Relaxed structures from a DFT study of the etch step (*O)3SiCl + HCl(g) → (*O)2SiCl2 + *OH (HCl breaking the Si-O back bond) on α-cristobalite SiO2(101) with 4.9 single silanols per nm²

They can include metastable forms, forms that only their symmetry keeps from distorting, and reference structures, such as a clean host or a free molecule. Many lattices were held, and may come from another functional. Learned potentials proposed many of the starting structures, and made any amorphous part.

A slab (2 Cl, 16 H, 63 O and 32 Si atoms), relaxed in r2SCAN+rVV10 with the first 40 atoms held:
113
Lattice="12.8567 0 0 -2.0524 12.6918 0 0 0 22.5" pbc="T T F"
H 7.08 2.814 6
H 3.353 5.987 6
H -0.375 9.16 6
H 8.755 12.333 6
H 1.73 0.184 6.474
H 10.859 3.357 6.474
H 7.132 6.53 6.474
H 3.405 9.703 6.474
O 5.86 1.102 7.332
O 2.133 4.275 7.332
O 11.262 7.448 7.332
O 7.535 10.621 7.332
Si 6.589 2.542 7.355
Si 2.862 5.715 7.355
Si -0.866 8.888 7.355
Si 8.264 12.061 7.355
Si 2.254 0.295 7.843
O 9.267 0.518 7.774
Si 11.383 3.467 7.843
O 5.539 3.691 7.774
Si 7.656 6.64 7.843
O 1.812 6.864 7.774
Si 3.929 9.813 7.843
O 10.941 10.037 7.774
O 0 2.816 7.898
O 9.129 5.989 7.898
O 5.402 9.162 7.898
O 1.675 12.335 7.898
Si 5.232 0.017 8.345
O 2.383 1.84 8.29
Si 1.505 3.19 8.345
O 11.512 5.013 8.29
Si 10.634 6.363 8.345
O 7.785 8.186 8.29
Si 6.907 9.536 8.345
O 4.058 11.358 8.29
O 7.806 2.577 8.414
O 4.078 5.75 8.414
O 0.351 8.923 8.414
O 9.481 12.096 8.414
Si 9.104 1.719 8.849
Si 5.38 4.894 8.846
O 10.408 2.67 8.869
O 6.68 5.85 8.863
Si 1.65 8.067 8.862
O 2.953 9.022 8.862
Si 10.776 11.238 8.851
O -0.771 12.188 8.866
O 1.526 3.825 9.83
O 10.653 7.037 9.81
O 6.974 10.148 9.825
O 5.291 0.613 9.852
O 8.879 1.121 10.347
O 5.205 4.287 10.329
O 10.528 10.692 10.347
O 1.462 7.525 10.372
H 5.424 11.996 10.744
O 0.013 2.195 11.228
O 9.095 5.478 11.214
Si 9.948 6.854 11.245
Si 4.588 0.481 11.301
Si 0.827 3.596 11.262
Si 6.231 10.02 11.255
O 5.404 8.638 11.362
O 5.208 11.277 11.351
O 1.762 11.762 11.389
O 3.546 1.71 11.5
O -0.172 4.825 11.575
O 8.971 8.095 11.567
Si 9.386 1.462 11.858
Si 5.667 4.578 11.854
Si 1.91 7.735 11.923
Si 11.037 10.903 11.869
O -0.35 10.27 12.011
O 10.818 0.781 12.129
O 9.564 3.049 12.072
O 5.778 6.155 12.142
O 7.129 3.954 12.152
O 3.378 7.118 12.17
Si 8.677 4.379 12.332
O 1.995 9.292 12.337
O -1.688 12.473 12.256
Si 12.37 1.148 12.366
O 1.959 3.567 12.424
O 11.108 6.812 12.373
Si 4.925 7.504 12.426
O 7.389 10.074 12.385
Si 1.163 10.668 12.435
O 5.697 0.667 12.461
Si 3.352 2.791 12.699
Si -0.43 5.943 12.725
Si 8.697 9.192 12.735
O 4.582 3.833 12.798
O 0.844 6.928 12.84
O 8.316 0.846 12.89
O 9.989 10.163 12.854
Si 6.882 0.523 13.531
O -0.286 1.837 13.832
O 8.951 4.979 13.817
O 5.135 8.004 13.946
O 1.253 11.243 13.946
O 3.181 1.994 14.118
H 9.874 4.97 14.114
O -0.812 5.2 14.126
O 8.328 8.446 14.133
H 1.067 12.177 14.092
H 6.037 8.207 14.228
H 0.567 1.702 14.26
H -0.413 4.339 14.297
H 8.76 7.609 14.335
Cl 4.819 11.429 14.463
H 3.952 2.021 14.7
Cl 6.519 1.936 14.973

A slab (2 Cl, 16 H, 63 O and 32 Si atoms), relaxed in r2SCAN+rVV10 with the first 40 atoms held:
113
Lattice="12.8567 0 0 -2.0524 12.6918 0 0 0 22.5" pbc="T T F"
H 7.08 2.814 6
H 3.353 5.987 6
H -0.375 9.16 6
H 8.755 12.333 6
H 1.73 0.184 6.474
H 10.859 3.357 6.474
H 7.132 6.53 6.474
H 3.405 9.703 6.474
O 5.86 1.102 7.332
O 2.133 4.275 7.332
O 11.262 7.448 7.332
O 7.535 10.621 7.332
Si 6.589 2.542 7.355
Si 2.862 5.715 7.355
Si -0.866 8.888 7.355
Si 8.264 12.061 7.355
Si 2.254 0.294 7.843
O 9.266 0.518 7.774
Si 11.383 3.467 7.843
O 5.539 3.691 7.774
Si 7.656 6.64 7.843
O 1.812 6.864 7.774
Si 3.929 9.813 7.843
O 10.942 10.037 7.774
O 0 2.816 7.898
O 9.129 5.989 7.898
O 5.402 9.162 7.898
O 1.675 12.335 7.898
Si 5.232 0.017 8.345
O 2.383 1.84 8.29
Si 1.505 3.19 8.345
O 11.512 5.013 8.29
Si 10.634 6.363 8.345
O 7.785 8.186 8.29
Si 6.907 9.536 8.345
O 4.058 11.358 8.29
O 7.806 2.577 8.414
O 4.078 5.75 8.414
O 0.351 8.923 8.414
O 9.48 12.096 8.414
Si 5.38 4.894 8.847
Si 9.105 1.719 8.851
O 10.408 2.67 8.869
O 6.679 5.851 8.862
Si 1.651 8.065 8.855
O 2.952 9.024 8.863
Si 10.779 11.237 8.853
O -0.772 12.192 8.865
O 1.518 3.851 9.815
O 10.644 7.041 9.81
O 6.97 10.155 9.823
O 5.263 0.626 9.851
O 5.211 4.291 10.332
O 1.464 7.483 10.349
O 10.575 10.672 10.349
O 8.893 1.119 10.351
H 5.416 12.021 10.745
O -0.008 2.262 11.238
Si 0.81 3.659 11.247
O 9.073 5.524 11.243
Si 9.938 6.893 11.249
Si 6.219 10.038 11.249
Si 4.561 0.521 11.306
O 5.196 11.295 11.343
O 5.389 8.658 11.356
O 1.742 11.801 11.409
O 3.538 1.759 11.531
O -0.185 4.897 11.542
O 8.976 8.148 11.561
Si 9.394 1.487 11.86
Si 5.666 4.595 11.858
Si 1.922 7.732 11.886
Si 11.048 10.939 11.877
O 9.554 3.078 12.042
O 5.791 6.176 12.126
O -0.346 10.316 12.121
O 10.826 0.827 12.171
O 7.124 3.969 12.17
O 3.382 7.11 12.163
O 2.035 9.308 12.21
O -1.686 12.52 12.186
Si 8.671 4.402 12.342
Si 12.386 1.192 12.372
O 1.953 3.669 12.393
O 11.098 6.862 12.381
Si 4.925 7.514 12.413
O 7.369 10.102 12.385
Si 1.196 10.667 12.439
O 5.691 0.699 12.453
Si 3.316 2.861 12.713
Si -0.434 5.994 12.713
Si 8.693 9.24 12.732
O 4.575 3.871 12.806
O 0.84 6.982 12.833
O 8.316 0.872 12.893
O 9.973 10.225 12.854
Si 6.874 0.576 13.519
O -0.215 1.838 13.844
O 8.958 4.963 13.838
O 5.129 8.019 13.935
O 1.329 11.191 13.967
O 3.021 2.157 14.148
H 9.886 4.971 14.119
O -0.807 5.243 14.111
O 8.323 8.499 14.133
H 0.678 1.74 14.202
H 6.034 8.206 14.22
H -0.342 4.427 14.328
H 8.823 7.717 14.39
H 2.191 11.096 14.386
Cl 4.781 11.458 14.449
H 3.769 1.819 14.651
Cl 6.504 1.96 14.975
